Relaxed structures from a DFT study of interstitial H in amorphous In-Si oxide (In:Si = 5:1)

They can include metastable forms and reference structures, such as a clean host or a free molecule. Learned potentials proposed many of the starting structures, and made any amorphous part.

A periodic cell (HIn50O95Si10, charge +1), relaxed in r2SCAN:
156
Lattice="12.7055 0 0 0 12.7055 0 0 0 12.7055" pbc="T T T"
O 6.546 2.345 0.005
O 1.401 6.68 0.111
In 8.541 3.172 0.3
O 3.318 4.027 0.255
O 7.931 7.595 0.335
In 4.359 8.904 0.312
O 4.816 6.745 0.407
O 4.742 12.53 0.357
O 12.662 9.371 0.512
In 5.349 4.023 0.609
O 0.305 3.688 0.736
O 10.617 5.627 0.814
In 12.059 7.207 0.87
Si 11.833 0.209 0.957
O 7.229 4.828 1.243
In 1.857 4.923 1.393
O 2.945 10.277 1.37
O 0.333 11.931 1.444
In 2.722 12.485 1.49
In 5.96 0.986 1.709
O 7.92 0.327 1.751
In 6.635 6.938 1.828
O 10.135 10.489 1.8
O 9.503 3.236 2.147
O 11.18 0.837 2.324
O 5.125 8.598 2.261
O 5.345 2.894 2.435
In 11.388 4.378 2.383
O 0.327 5.967 2.364
In 12.213 10.302 2.536
O 1.823 1.315 2.694
O 11.351 8.286 2.685
O 4.311 0.314 2.888
In 9.228 1.334 3.086
O 2.888 4.393 3.17
In 3.201 9.175 3.17
In 7.317 4.223 3.289
O 7.777 8.018 3.313
In 9.419 9.228 3.278
In 3.49 2.394 3.384
O 1.165 9.343 3.508
O 5.931 5.831 3.566
In 0.106 1.197 3.935
O 12.275 3.207 3.953
In 12.634 7.24 3.999
In 6.234 9.244 3.988
O 7.693 2.404 4.073
O 11.062 5.785 4.138
O 7.649 10.668 4.287
O 12.341 11.769 4.256
O 4.459 10.275 4.455
O 8.513 5.49 4.596
In 3.143 5.746 4.657
O 3.39 7.752 4.705
O 9.112 0.033 4.75
In 4.356 12.347 4.941
O 10.246 9.906 5.044
O 6.405 0.172 5.058
O 1.119 5.971 5.247
Si 7.745 11.968 5.217
O 4.231 1.894 5.3
Si 9.967 5.575 5.307
In 0.97 10.415 5.367
O 2.379 12.025 5.363
In 6.8 6.366 5.466
In 6.399 2.225 5.712
O 12.565 8.513 5.658
O 6.021 8.269 5.846
In 10.793 11.854 5.777
In 12.69 4.157 5.942
O 10.416 4.179 6.016
O 6.471 4.295 6.015
O 11.319 1.143 6.141
O 1.34 2.467 6.117
In 4.166 9.087 6.325
O 9.99 6.792 6.408
O 3.577 4.862 6.494
In 10.773 8.835 6.763
O 2.228 9.463 6.939
O 7.88 11.732 6.862
O 4.561 11.362 7.041
O 0.409 11.77 7.045
In 3.198 2.635 7.083
In 0.929 7.318 7.057
O 8.144 1.635 7.159
In 10.073 2.544 7.225
O 7.298 6.538 7.55
In 2.533 11.672 7.511
In 0.268 1.204 7.597
O 0.046 5.538 7.622
O 10.632 10.845 7.619
O 5.298 2.517 7.667
Si 7.925 0.246 8.016
O 12.023 3.034 7.962
Si 3.51 5.483 8.022
In 6.51 4.412 8.078
O 2.729 6.913 8.085
H 5.525 1.711 8.18
O 12.553 8.755 8.249
O 2.397 0.952 8.359
O 8.68 4.501 8.493
In 9.219 6.527 8.495
O 4.594 9.038 8.491
O 5.006 5.788 8.598
O 9.822 8.509 8.621
O 6.448 0.318 8.737
O 2.949 4.128 8.768
In 6.224 7.716 8.839
In 5.613 11.014 8.799
In 12.448 10.954 8.873
O 9.001 12.524 9.14
In 9.289 10.446 9.326
O 9.738 2.446 9.369
In 12.27 4.554 9.406
In 2.651 8.865 9.394
O 7.171 9.714 9.366
O 12.263 0.32 9.459
O 1.868 10.881 9.452
O 7.115 3.09 9.741
Si 8.677 3.562 9.834
O 10.832 6.039 9.865
In 11.606 8.017 9.96
O 8.127 7.109 10.293
O 1.033 7.706 10.377
O 11.283 10.152 10.41
In 2.652 0.511 10.478
O 4.54 11.708 10.506
O 4.202 1.945 10.563
In 10.869 1.228 10.655
In 6.19 1.558 10.725
O 1.169 5.032 10.742
In 3.152 3.766 10.855
O 3.284 6.388 10.922
O 5.55 7.666 10.857
O 11.86 3.154 11
Si 1.674 6.487 11.234
O 1.648 2.333 11.339
O 8.916 4.293 11.272
O 5.314 4.852 11.304
In 7.402 8.815 11.442
Si 4.819 6.372 11.508
O 3.022 9.135 11.48
O 6.826 12.434 11.53
O 8.81 10.422 11.603
O 9.209 1.49 11.916
In 9.335 6.318 11.935
Si 5.426 11.66 11.878
O 10.795 7.887 11.958
Si 0.278 2.754 12.115
O 2.077 12.257 12.184
O 5.875 10.155 12.329
In 1.552 10.287 12.335
In 10.699 9.955 12.478
O 12.347 1.336 12.632
O 10.823 12.141 12.612
In 8.649 12.309 12.635

A periodic cell (HIn50O95Si10, charge +1), relaxed in HSE06:
156
Lattice="12.7055 0 0 0 12.7055 0 0 0 12.7055" pbc="T T T"
O 1.389 6.678 0.114
O 3.325 4.112 0.238
In 8.524 3.158 0.279
O 7.93 7.606 0.34
In 4.376 8.929 0.335
O 4.747 12.5 0.343
O 4.858 6.806 0.376
O 12.676 9.399 0.499
In 5.356 4.005 0.588
O 0.307 3.674 0.761
O 10.633 5.638 0.849
Si 11.798 0.206 0.938
In 12.074 7.215 0.884
O 7.24 4.809 1.19
In 1.854 4.924 1.399
O 2.945 10.264 1.376
O 0.304 11.968 1.465
In 2.744 12.462 1.485
O 7.9 0.321 1.711
In 5.937 0.966 1.685
In 6.645 6.958 1.821
O 10.176 10.471 1.799
O 9.458 3.265 2.163
O 11.123 0.854 2.286
O 5.241 2.826 2.33
O 5.125 8.602 2.281
In 11.405 4.383 2.401
O 0.337 5.973 2.377
In 12.237 10.306 2.521
O 1.841 1.293 2.672
O 11.379 8.292 2.688
O 4.313 0.26 2.888
In 9.169 1.324 3.062
In 7.531 4.278 3.225
O 2.868 4.386 3.181
In 3.203 9.176 3.185
O 7.799 8.065 3.285
In 9.442 9.245 3.277
In 3.48 2.382 3.373
O 6.073 5.804 3.521
O 1.179 9.406 3.52
In 0.08 1.168 3.806
O 12.269 3.166 3.949
O 7.619 2.422 4.003
In 12.601 7.233 4.016
In 6.246 9.233 4.004
O 11.05 5.772 4.14
O 7.613 10.694 4.3
O 12.321 11.802 4.262
O 4.463 10.251 4.475
O 9.089 0.05 4.735
O 8.545 5.483 4.672
In 3.042 5.726 4.679
O 3.363 7.715 4.675
In 4.352 12.334 4.944
O 6.386 0.201 5.079
O 10.234 9.913 5.052
Si 7.722 11.993 5.22
O 4.212 1.907 5.286
O 1.053 5.957 5.258
Si 10.006 5.569 5.354
In 0.965 10.44 5.374
O 2.392 12.019 5.389
In 6.784 6.323 5.476
In 6.367 2.265 5.671
O 12.567 8.514 5.656
O 5.977 8.212 5.822
In 10.767 11.865 5.778
In 12.699 4.12 5.99
O 10.457 4.167 6.044
O 6.463 4.302 6.061
O 11.27 1.117 6.239
O 1.341 2.477 6.198
In 4.138 9.062 6.307
O 10.053 6.779 6.447
O 3.542 4.855 6.49
In 10.778 8.844 6.766
O 2.218 9.46 6.91
O 7.874 11.75 6.854
In 3.202 2.62 7.106
In 0.905 7.314 7.072
O 4.552 11.362 7.053
O 0.421 11.766 7.064
O 8.137 1.649 7.16
In 10.07 2.537 7.26
In 2.532 11.652 7.53
In 0.255 1.191 7.617
O 0.116 5.501 7.64
O 7.315 6.561 7.561
O 10.639 10.844 7.612
O 5.295 2.503 7.659
Si 7.916 0.26 8.007
O 12.012 3.02 8.012
Si 3.501 5.48 8.013
H 5.543 1.687 8.139
In 6.506 4.409 8.104
O 2.72 6.91 8.075
O 12.53 8.733 8.246
O 2.396 0.924 8.395
O 8.667 4.522 8.518
In 9.22 6.543 8.525
O 4.575 9.04 8.467
O 5.005 5.794 8.555
O 9.812 8.523 8.608
O 6.44 0.33 8.728
O 2.978 4.126 8.781
In 6.198 7.738 8.784
In 5.615 11.02 8.785
In 12.441 10.945 8.873
O 8.978 12.511 9.129
O 7.16 9.71 9.343
In 9.285 10.446 9.31
O 9.71 2.45 9.388
In 12.293 4.563 9.414
In 2.667 8.848 9.413
O 1.848 10.823 9.446
O 12.249 0.307 9.471
O 7.109 3.113 9.767
O 10.869 6.05 9.834
Si 8.671 3.582 9.85
In 11.601 8.019 9.965
O 8.212 7.12 10.345
O 1.038 7.714 10.387
O 11.271 10.138 10.399
In 2.656 0.531 10.503
O 4.546 11.708 10.489
In 10.886 1.263 10.648
O 4.194 1.955 10.6
In 6.175 1.56 10.704
O 1.197 5.041 10.744
O 5.597 7.639 10.797
In 3.147 3.779 10.865
O 3.293 6.435 10.924
O 11.882 3.169 11.009
Si 1.685 6.499 11.241
O 8.938 4.302 11.285
O 5.3 4.865 11.302
O 1.656 2.337 11.378
In 7.413 8.798 11.421
Si 4.833 6.392 11.492
O 3.052 9.139 11.49
O 6.82 12.442 11.509
O 8.808 10.415 11.599
O 9.247 1.491 11.935
Si 5.433 11.651 11.855
In 9.343 6.329 11.985
O 10.824 7.881 11.978
Si 0.279 2.754 12.133
O 2.084 12.242 12.188
O 5.882 10.146 12.298
In 1.576 10.271 12.32
In 10.701 9.952 12.468
O 12.323 1.337 12.623
O 10.807 12.126 12.601
In 8.641 12.315 12.594
O 6.552 2.334 12.681

A periodic cell (In50O95Si10), relaxed in r2SCAN:
155
Lattice="12.7055 0 0 0 12.7055 0 0 0 12.7055" pbc="T T T"
O 1.38 6.677 0.121
O 3.294 4.036 0.247
In 8.492 3.162 0.297
O 7.892 7.58 0.338
In 4.363 8.935 0.292
O 4.709 12.529 0.342
O 4.771 6.768 0.43
O 12.643 9.361 0.504
In 5.333 4 0.58
O 0.279 3.684 0.731
O 10.596 5.64 0.806
In 12.039 7.203 0.864
Si 11.806 0.2 0.952
O 7.147 4.819 1.377
In 1.841 4.907 1.407
O 2.931 10.283 1.354
O 0.31 11.918 1.428
In 2.704 12.488 1.479
O 7.894 0.341 1.716
In 5.933 1.013 1.664
In 6.595 6.916 1.845
O 10.126 10.44 1.805
O 9.569 3.175 2.068
O 5.136 8.635 2.237
O 11.16 0.806 2.333
O 5.293 2.909 2.442
In 11.364 4.367 2.37
O 0.304 5.945 2.35
In 12.199 10.285 2.532
O 1.79 1.298 2.698
O 11.356 8.261 2.696
O 4.298 0.326 2.865
In 9.181 1.356 3.071
O 2.873 4.391 3.187
In 3.203 9.194 3.155
O 7.746 7.991 3.337
In 9.417 9.184 3.286
In 3.446 2.383 3.412
In 7.023 4.195 3.465
O 1.165 9.338 3.489
O 5.741 5.919 3.648
In 0.044 1.176 3.907
O 12.301 3.208 3.951
In 12.668 7.215 3.991
In 6.231 9.293 3.955
O 7.63 2.368 4.086
O 11.078 5.771 4.138
O 7.685 10.677 4.24
O 12.336 11.737 4.245
O 4.46 10.311 4.418
O 8.502 5.517 4.514
In 3.301 5.778 4.621
O 9.136 0.037 4.727
O 3.394 7.804 4.708
In 4.361 12.366 4.928
O 10.236 9.89 5.045
O 6.421 0.131 5.106
O 1.204 5.986 5.22
Si 7.78 11.956 5.204
O 4.234 1.855 5.288
Si 9.94 5.565 5.269
In 6.857 6.466 5.447
In 0.979 10.409 5.356
O 2.383 12.015 5.354
O 12.571 8.506 5.639
In 6.387 2.174 5.842
O 6.053 8.356 5.832
In 10.802 11.847 5.772
In 0.041 4.176 5.91
O 6.512 4.325 5.855
O 10.39 4.177 5.991
O 11.374 1.144 6.088
O 1.433 2.538 6.189
In 4.185 9.129 6.315
O 9.947 6.792 6.371
O 3.621 4.958 6.506
In 10.786 8.815 6.751
O 7.979 11.694 6.84
O 2.232 9.463 6.929
In 0.959 7.318 7.023
O 4.56 11.335 7.024
O 0.417 11.778 7.034
In 3.321 2.648 7.14
O 8.207 1.592 7.155
In 10.098 2.544 7.196
O 7.274 6.562 7.524
In 2.539 11.674 7.505
In 0.321 1.229 7.568
O 0.026 5.554 7.583
O 10.652 10.826 7.606
O 5.342 2.614 7.67
O 12.028 3.034 7.941
Si 7.993 0.202 8.004
In 6.444 4.395 7.986
Si 3.519 5.529 8.04
O 2.707 6.943 8.137
O 12.561 8.741 8.236
O 2.407 0.938 8.367
O 8.615 4.528 8.476
In 9.194 6.527 8.47
O 4.596 9.036 8.495
O 5.011 5.831 8.629
O 9.824 8.499 8.605
O 6.532 0.21 8.721
O 2.944 4.18 8.781
In 5.615 10.995 8.787
In 6.219 7.702 8.869
In 12.446 10.964 8.86
O 9.095 12.524 9.129
O 9.732 2.508 9.343
In 9.295 10.43 9.32
O 12.277 0.34 9.436
In 12.257 4.56 9.377
In 2.639 8.866 9.385
O 7.181 9.703 9.367
O 1.854 10.875 9.442
O 7.096 3.124 9.759
Si 8.642 3.595 9.823
O 10.815 6.039 9.836
In 11.6 8.014 9.945
O 8.105 7.123 10.282
O 1.01 7.736 10.411
O 11.279 10.153 10.401
In 2.607 0.518 10.474
In 6.111 1.53 10.488
O 4.527 11.739 10.474
In 10.844 1.245 10.595
O 4.141 1.953 10.622
O 1.136 5.057 10.729
In 3.115 3.782 10.853
O 3.26 6.403 10.936
O 5.526 7.693 10.891
O 11.838 3.164 10.986
Si 1.649 6.501 11.242
O 1.609 2.342 11.333
O 8.891 4.312 11.277
O 5.304 4.885 11.323
In 7.391 8.825 11.449
Si 4.791 6.393 11.533
O 3.019 9.159 11.467
O 6.792 12.49 11.495
O 8.793 10.434 11.593
O 9.22 1.506 11.885
In 9.313 6.323 11.93
O 10.77 7.892 11.941
Si 5.41 11.697 11.85
Si 0.239 2.752 12.11
O 2.045 12.254 12.176
O 5.871 10.192 12.3
In 1.53 10.28 12.326
In 10.678 9.958 12.474
O 12.312 1.332 12.628
O 10.787 12.127 12.626
In 8.616 12.349 12.581
O 6.515 2.344 12.664

A periodic cell (HIn50O95Si10, charge -1), relaxed in r2SCAN:
156
Lattice="12.7055 0 0 0 12.7055 0 0 0 12.7055" pbc="T T T"
O 1.329 6.599 0.113
O 6.601 2.398 0.173
In 4.359 9.078 0.214
O 10.654 12.088 0.155
In 8.526 3.19 0.324
O 3.312 4.055 0.265
O 7.868 7.652 0.339
O 4.737 12.575 0.269
O 4.711 6.855 0.464
In 5.359 3.995 0.62
O 12.653 9.245 0.701
O 0.21 3.648 0.802
O 10.553 5.657 0.849
In 11.997 7.198 0.936
Si 11.772 0.176 1.017
O 2.899 10.268 1.316
In 1.816 4.87 1.421
In 2.711 12.445 1.368
O 7.118 4.936 1.451
O 0.275 11.882 1.453
O 7.902 0.273 1.643
In 5.955 1.023 1.674
In 6.539 6.973 1.837
O 10.14 10.311 1.907
O 9.57 3.22 2.114
O 5.194 8.723 2.16
O 11.201 0.863 2.387
In 11.358 4.354 2.428
O 0.277 5.907 2.383
O 5.267 2.939 2.514
O 1.796 1.261 2.648
In 12.198 10.228 2.583
O 4.289 0.31 2.816
O 11.317 8.173 2.845
In 9.173 1.34 2.977
In 3.189 9.182 3.082
O 2.814 4.351 3.213
In 3.433 2.349 3.391
O 7.715 7.911 3.424
In 9.416 9.108 3.403
In 7.021 4.22 3.477
O 1.165 9.284 3.542
O 5.678 5.908 3.742
In 0.086 1.133 3.884
In 6.213 9.295 3.929
O 7.618 2.357 4.012
O 12.28 3.156 3.998
In 0.012 7.185 4.045
O 7.709 10.658 4.034
O 11.163 5.696 4.308
O 12.293 11.704 4.29
O 4.433 10.291 4.356
O 9.178 0.01 4.598
O 8.547 5.52 4.58
In 3.41 5.742 4.595
O 3.461 7.775 4.602
In 4.348 12.326 4.871
O 6.434 0.089 4.971
Si 7.809 11.929 5.003
O 1.289 5.994 5.247
O 10.121 9.867 5.231
O 4.262 1.826 5.291
O 2.354 12.009 5.308
Si 9.96 5.548 5.386
In 6.901 6.511 5.442
In 0.953 10.375 5.38
O 12.526 8.486 5.685
In 6.388 2.156 5.762
O 6.076 8.389 5.834
In 10.763 11.814 5.835
In 0.041 4.191 5.883
O 6.538 4.283 5.873
O 1.433 2.547 6.121
O 10.349 4.15 6.109
O 11.313 1.074 6.232
In 4.159 9.062 6.254
O 3.667 4.897 6.502
O 9.965 6.788 6.486
O 8.044 11.628 6.621
In 10.825 8.82 6.897
O 2.209 9.356 6.87
O 4.532 11.19 6.914
O 8.137 1.587 7.025
In 0.972 7.308 7.046
In 3.33 2.647 7.099
O 0.405 11.732 7.055
In 10.09 2.495 7.267
In 2.556 11.649 7.446
In 0.4 1.226 7.509
O 7.314 6.556 7.53
O 0.028 5.531 7.576
Si 7.861 0.14 7.739
O 5.366 2.579 7.753
O 10.699 10.872 7.786
O 12.055 2.984 7.987
In 6.521 4.385 7.984
Si 3.546 5.474 8.038
O 2.738 6.883 8.124
O 2.542 0.935 8.203
O 6.321 0.079 8.257
O 12.569 8.744 8.29
O 4.578 8.932 8.459
O 8.61 4.513 8.577
O 5.041 5.766 8.633
In 9.22 6.536 8.562
In 5.522 10.865 8.728
O 2.958 4.135 8.781
O 9.882 8.564 8.809
In 6.207 7.63 8.902
In 12.517 11.032 8.989
O 8.799 12.535 8.973
O 7.141 9.669 9.319
In 9.156 10.525 9.261
O 1.973 10.843 9.335
O 9.733 2.448 9.371
In 12.258 4.535 9.381
In 2.642 8.815 9.376
O 0.154 0.445 9.537
In 5.774 1.465 9.748
O 7.087 3.02 9.819
Si 8.623 3.513 9.891
O 10.866 6.057 9.871
In 11.688 8.035 10.055
O 8.056 7.11 10.298
O 4.541 11.808 10.335
H 10.671 12.138 10.342
In 2.271 0.548 10.376
O 1.06 7.607 10.353
In 10.961 1.179 10.579
O 3.987 1.888 10.563
O 1.154 4.972 10.733
In 3.089 3.747 10.884
O 5.491 7.724 10.916
O 12.175 10.089 10.862
O 11.838 3.128 11.007
O 3.276 6.318 10.962
O 8.875 4.329 11.295
Si 1.664 6.417 11.252
O 6.762 12.666 11.251
O 5.398 4.941 11.41
In 7.398 8.874 11.429
O 2.936 9.136 11.449
O 1.599 2.342 11.486
O 8.892 10.453 11.46
Si 4.793 6.413 11.597
Si 5.432 11.842 11.709
O 9.347 1.612 11.939
In 9.27 6.346 11.975
O 10.714 7.932 11.966
In 1.301 10.225 12.149
O 2.021 12.163 12.107
Si 0.189 2.721 12.18
O 5.893 10.311 12.163
In 8.558 12.486 12.382
O 12.278 1.268 12.639
In 10.705 9.984 12.557

A periodic cell (HIn50O95Si10, charge -1), relaxed in HSE06:
156
Lattice="12.7055 0 0 0 12.7055 0 0 0 12.7055" pbc="T T T"
O 1.315 6.574 0.115
O 10.645 12.069 0.141
O 6.601 2.428 0.182
In 4.362 9.097 0.243
In 8.532 3.163 0.313
O 3.313 4.089 0.259
O 7.867 7.664 0.335
O 4.745 12.565 0.262
O 4.731 6.904 0.444
In 5.358 4.016 0.617
O 12.669 9.259 0.678
O 0.202 3.634 0.81
O 10.559 5.673 0.855
In 12.009 7.202 0.935
Si 11.745 0.173 0.998
O 2.926 10.278 1.343
In 1.801 4.853 1.426
In 2.74 12.433 1.353
O 7.083 4.969 1.466
O 0.255 11.911 1.467
O 7.898 0.306 1.624
In 5.95 1.032 1.646
In 6.553 7.001 1.84
O 10.176 10.296 1.896
O 9.557 3.226 2.105
O 5.199 8.719 2.183
O 11.162 0.872 2.354
In 11.342 4.361 2.431
O 0.266 5.896 2.383
O 5.261 2.934 2.488
O 1.835 1.254 2.627
In 12.225 10.231 2.563
O 4.309 0.31 2.808
O 11.342 8.18 2.833
In 9.143 1.357 2.98
In 3.2 9.2 3.107
O 2.822 4.347 3.208
In 3.455 2.348 3.385
O 7.746 7.945 3.385
In 9.438 9.127 3.395
In 7.012 4.238 3.463
O 1.177 9.332 3.541
In 0.089 1.117 3.773
O 5.691 5.901 3.771
In 6.236 9.279 3.944
O 7.605 2.395 4.023
O 12.279 3.126 3.993
In 12.681 7.166 4.049
O 7.698 10.673 4.046
O 11.127 5.682 4.292
O 12.295 11.74 4.291
O 4.464 10.287 4.367
O 9.167 0.027 4.593
O 8.526 5.518 4.624
In 3.375 5.743 4.598
O 3.454 7.766 4.59
In 4.356 12.325 4.863
O 6.43 0.108 4.987
Si 7.802 11.946 5.006
O 1.265 5.987 5.225
O 10.135 9.871 5.224
O 4.259 1.836 5.288
O 2.383 11.992 5.317
Si 9.952 5.538 5.403
In 0.957 10.387 5.374
In 6.868 6.465 5.492
O 12.529 8.478 5.672
In 6.384 2.17 5.772
O 6.054 8.353 5.821
In 10.758 11.817 5.832
In 0.051 4.171 5.882
O 6.525 4.282 5.934
O 10.36 4.142 6.12
O 1.424 2.554 6.175
In 4.157 9.068 6.244
O 11.263 1.041 6.338
O 3.633 4.899 6.498
O 9.987 6.774 6.5
O 8.042 11.639 6.616
O 2.21 9.349 6.828
In 10.834 8.814 6.889
O 4.533 11.182 6.929
O 8.123 1.59 7.04
In 0.971 7.302 7.033
In 3.321 2.634 7.111
O 0.424 11.726 7.051
In 10.081 2.497 7.291
In 2.561 11.636 7.449
In 0.386 1.217 7.519
O 0.076 5.498 7.556
O 7.326 6.585 7.553
Si 7.86 0.139 7.742
O 5.348 2.564 7.762
O 10.714 10.853 7.78
O 12.038 2.964 8.031
In 6.495 4.367 8.024
Si 3.536 5.472 8.033
O 2.724 6.877 8.129
O 2.541 0.916 8.208
O 6.329 0.07 8.279
O 12.561 8.708 8.274
O 4.573 8.928 8.451
O 8.565 4.532 8.61
O 5.038 5.774 8.601
In 9.22 6.541 8.576
In 5.524 10.857 8.726
O 2.982 4.134 8.793
O 9.886 8.564 8.794
In 6.201 7.641 8.886
In 12.529 11.018 8.97
O 8.801 12.506 8.963
In 9.156 10.507 9.243
O 7.139 9.663 9.311
O 1.971 10.786 9.314
O 9.699 2.464 9.382
In 12.277 4.542 9.365
In 2.667 8.789 9.4
O 0.176 0.423 9.537
In 5.753 1.457 9.74
O 7.062 3.016 9.837
O 10.894 6.057 9.828
Si 8.594 3.525 9.91
In 11.69 8.027 10.042
O 8.103 7.123 10.326
O 4.569 11.792 10.335
H 10.676 12.185 10.336
In 2.243 0.568 10.382
O 1.061 7.618 10.376
In 10.959 1.209 10.561
O 3.973 1.882 10.56
O 1.171 4.977 10.718
O 12.172 10.086 10.839
In 3.087 3.744 10.892
O 5.514 7.712 10.881
O 11.848 3.133 11.003
O 3.275 6.353 10.966
O 8.858 4.334 11.313
Si 1.665 6.418 11.257
O 6.771 12.664 11.272
O 5.376 4.955 11.413
In 7.405 8.869 11.42
O 8.903 10.441 11.443
O 1.597 2.346 11.505
O 2.952 9.145 11.466
Si 4.793 6.434 11.588
Si 5.447 11.828 11.709
O 9.355 1.603 11.943
In 9.267 6.36 12.003
O 10.739 7.923 11.963
In 1.3 10.22 12.103
O 2.027 12.15 12.101
Si 0.18 2.717 12.183
O 5.898 10.298 12.168
In 8.569 12.482 12.37
In 10.714 9.973 12.54
O 12.262 1.265 12.627

A periodic cell (In50O95Si10), relaxed in r2SCAN:
155
Lattice="12.7055 0 0 0 12.7055 0 0 0 12.7055" pbc="T T T"
O 1.373 6.629 0.146
O 6.648 2.409 0.21
In 4.358 9.095 0.247
In 8.562 3.209 0.348
O 3.334 4.066 0.272
O 4.754 12.609 0.312
O 7.89 7.673 0.365
O 4.728 6.897 0.488
In 5.383 4.004 0.627
O 12.665 9.253 0.683
O 0.289 3.642 0.806
Si 11.773 0.171 0.933
O 10.579 5.652 0.85
In 12.024 7.2 0.934
In 1.855 4.891 1.446
O 2.924 10.281 1.36
O 0.261 11.874 1.394
In 2.767 12.435 1.418
O 7.12 4.952 1.501
O 7.918 0.244 1.669
In 5.991 1.056 1.733
In 6.562 6.992 1.871
O 10.153 10.393 1.867
O 9.602 3.2 2.129
O 5.214 8.743 2.204
O 11.17 0.814 2.311
In 11.382 4.363 2.43
O 0.294 5.918 2.388
O 5.256 2.961 2.523
In 12.223 10.249 2.57
O 1.832 1.24 2.654
O 11.33 8.22 2.826
O 4.342 0.318 2.875
In 9.179 1.328 3.002
In 3.217 9.188 3.125
O 2.826 4.354 3.245
In 3.444 2.353 3.432
O 7.744 7.948 3.442
In 9.435 9.17 3.38
In 6.983 4.207 3.522
O 1.183 9.312 3.543
In 0.076 1.127 3.814
O 5.675 5.927 3.795
O 7.566 2.31 3.996
O 12.307 3.146 3.99
In 0.008 7.196 4.041
In 6.239 9.324 3.969
O 7.743 10.671 4.15
O 11.134 5.73 4.25
O 12.322 11.737 4.274
O 4.451 10.304 4.416
O 8.53 5.496 4.6
In 3.421 5.754 4.623
O 9.197 0.039 4.655
O 3.442 7.792 4.667
In 4.371 12.341 4.926
O 6.464 0.064 5.135
Si 7.859 11.94 5.122
O 1.281 5.985 5.244
O 10.199 9.894 5.193
O 4.263 1.83 5.34
Si 9.967 5.558 5.36
In 0.981 10.396 5.377
O 2.374 12.025 5.351
In 6.918 6.537 5.461
O 12.571 8.492 5.686
In 6.41 2.124 5.828
In 0.072 4.181 5.909
O 6.548 4.241 5.899
O 6.088 8.414 5.871
In 10.812 11.835 5.855
O 10.411 4.173 6.083
O 1.43 2.531 6.211
O 11.295 1.103 6.269
In 4.172 9.094 6.294
O 3.673 4.897 6.526
O 9.965 6.799 6.46
O 8.175 11.657 6.74
In 10.844 8.8 6.859
O 2.226 9.409 6.924
In 1.003 7.307 7.039
O 4.534 11.275 6.991
O 8.195 1.599 7.133
O 0.393 11.746 7.055
In 3.316 2.64 7.156
In 10.107 2.559 7.29
O 7.308 6.559 7.542
In 2.536 11.682 7.481
In 0.317 1.225 7.589
O 0.058 5.545 7.589
O 5.364 2.529 7.802
O 10.69 10.814 7.766
Si 8.033 0.158 7.885
O 12.05 3.022 8.035
In 6.507 4.388 7.995
Si 3.553 5.486 8.056
O 2.754 6.901 8.137
O 12.592 8.736 8.294
O 6.507 0.047 8.434
O 2.417 0.942 8.361
O 4.582 8.967 8.492
O 8.629 4.534 8.556
In 9.225 6.542 8.555
O 5.046 5.773 8.656
O 2.971 4.146 8.805
O 9.906 8.531 8.78
In 5.53 10.894 8.771
In 6.203 7.635 8.915
In 12.503 10.958 8.944
O 9.037 12.537 9.099
In 9.131 10.442 9.207
O 7.137 9.669 9.326
O 9.706 2.491 9.399
In 12.298 4.58 9.404
In 2.638 8.847 9.388
O 1.948 10.899 9.387
O 12.341 0.338 9.498
In 5.864 1.5 9.806
O 7.077 3.123 9.84
Si 8.623 3.583 9.9
O 10.869 6.063 9.872
In 11.699 8.023 10.054
O 8.073 7.127 10.307
O 1.076 7.642 10.391
O 4.539 11.863 10.386
In 2.534 0.509 10.477
In 10.92 1.301 10.627
O 4.099 1.947 10.642
O 1.189 5.006 10.764
O 12.123 10.106 10.841
In 3.108 3.776 10.898
O 5.513 7.755 10.934
O 11.863 3.207 11.041
O 3.305 6.36 10.978
O 8.892 4.352 11.32
Si 1.697 6.452 11.283
O 6.781 12.677 11.298
O 1.617 2.326 11.403
O 5.43 4.98 11.441
In 7.403 8.877 11.448
O 8.91 10.454 11.425
O 2.952 9.197 11.458
Si 4.817 6.446 11.623
Si 5.449 11.865 11.762
O 9.332 1.585 11.937
In 9.282 6.364 11.993
O 10.734 7.924 11.97
In 1.287 10.257 12.135
Si 0.246 2.746 12.164
O 5.898 10.329 12.185
O 2.045 12.183 12.153
In 8.557 12.448 12.427
In 10.711 9.969 12.545
O 12.299 1.304 12.61
O 10.72 12.116 12.634
